Relaxed crystal structures

NaMnFeOsO6 (R3), relaxed in r2SCAN:
{"group": "R3", "cell": {"a": 5.144, "c": 13.736}, "sites": [["Fe", "3a", 0, 0, 0], ["Mn", "3a", 0, 0, 0.2987], ["Os", "3a", 0, 0, 0.4991], ["Na", "3a", 0, 0, 0.783], ["O", "9b", 0.079, 0.3641, 0.0657], ["O", "9b", 0.6696, 0.9879, 0.5728]]}

Na2Fe5O7 (C2), relaxed in r2SCAN:
{"group": "C2", "cell": {"a": 9.75, "b": 4.782, "c": 7.621, "beta": 102.27}, "sites": [["Fe", "2a", 0, 0, 0], ["Fe", "4c", 0.7911, 0.3929, 0.8882], ["Fe", "4c", 0.8506, -0.1098, 0.5696], ["Na", "4c", 0.0746, 0.4017, 0.7164], ["O", "4c", 0.8994, 0.1225, 0.7688], ["O", "4c", 0.7382, 0.6051, 0.6306], ["O", "2b", 0, 0.7216, 0.5], ["O", "4c", 0.1408, 0.6927, 0.9532]]}

Na2Fe5O9 (P-3m1), relaxed in r2SCAN:
{"group": "P-3m1", "cell": {"a": 5.891, "c": 6.802}, "sites": [["Fe", "3e", 0.5, 0, 0], ["Fe", "2c", 0, 0, 0.239], ["Na", "2d", "2/3", "1/3", 0.5851], ["O", "6i", 0.1751, 0.8249, 0.1612], ["O", "2d", "2/3", "1/3", 0.1525], ["O", "1b", 0, 0, 0.5]]}

Na2Fe5O8 (P-4), relaxed in r2SCAN:
{"group": "P-4", "cell": {"a": 4.968, "c": 8.102}, "sites": [["Fe", "1a", 0, 0, 0], ["Fe", "1b", 0, 0, 0.5], ["Fe", "1c", 0.5, 0.5, 0], ["Fe", "2g", 0, 0.5, 0.7547], ["Na", "2g", 0, 0.5, 0.2748], ["O", "4h", 0.2883, 0.2298, 0.1011], ["O", "4h", 0.8316, 0.7497, 0.6308]]}

Na2Fe5O8 (P2/m), relaxed in r2SCAN:
{"group": "P2/m", "cell": {"a": 5.211, "b": 2.982, "c": 10.374, "beta": 102.15}, "sites": [["Fe", "1a", 0, 0, 0], ["Fe", "2m", 0.7148, 0, 0.2251], ["Fe", "2n", 0.2365, 0.5, 0.2494], ["Na", "1g", 0.5, 0, 0.5], ["Na", "1f", 0, 0.5, 0.5], ["O", "2m", 0.3362, 0, 0.1331], ["O", "2n", 0.872, 0.5, 0.1206], ["O", "2m", 0.0962, 0, 0.3445], ["O", "2n", 0.6049, 0.5, 0.3412]]}

NaFe2O3F (Cm), relaxed in r2SCAN:
{"group": "Cm", "cell": {"a": 10.555, "b": 5.932, "c": 6.144, "beta": 124.02}, "sites": [["Fe", "2a", 0.996, 0, 0.987], ["Fe", "2a", 0.3822, 0, 0.6593], ["Fe", "4b", 0.6291, 0.2433, 0.6225], ["Na", "2a", 0.7363, 0, 0.2338], ["Na", "2a", 0.3635, 0, 0.1233], ["O", "2a", 0.1223, 0, 0.3794], ["O", "2a", 0.1088, 0, 0.8287], ["O", "4b", 0.8603, 0.2485, 0.8423], ["O", "2a", 0.5939, 0, 0.8109], ["O", "2a", 0.6126, 0, 0.4122], ["F", "4b", 0.8841, 0.2722, 0.4112]]}

Na2Fe5O8 (C2), relaxed in r2SCAN:
{"group": "C2", "cell": {"a": 6.87, "b": 8.442, "c": 6.93, "beta": 90.76}, "sites": [["Fe", "2a", 0, 0, 0], ["Fe", "2a", 0, 0.5082, 0], ["Fe", "2b", 0, -0.0037, 0.5], ["Fe", "4c", 0.2532, 0.2514, 0.2433], ["Na", "4c", 0.7548, 0.2545, 0.2644], ["O", "4c", 0.0376, 0.1088, 0.257], ["O", "4c", 0.2593, 0.8936, 0.9713], ["O", "4c", 0.5305, 0.1329, 0.7916], ["O", "4c", 0.7868, 0.875, 0.4552]]}
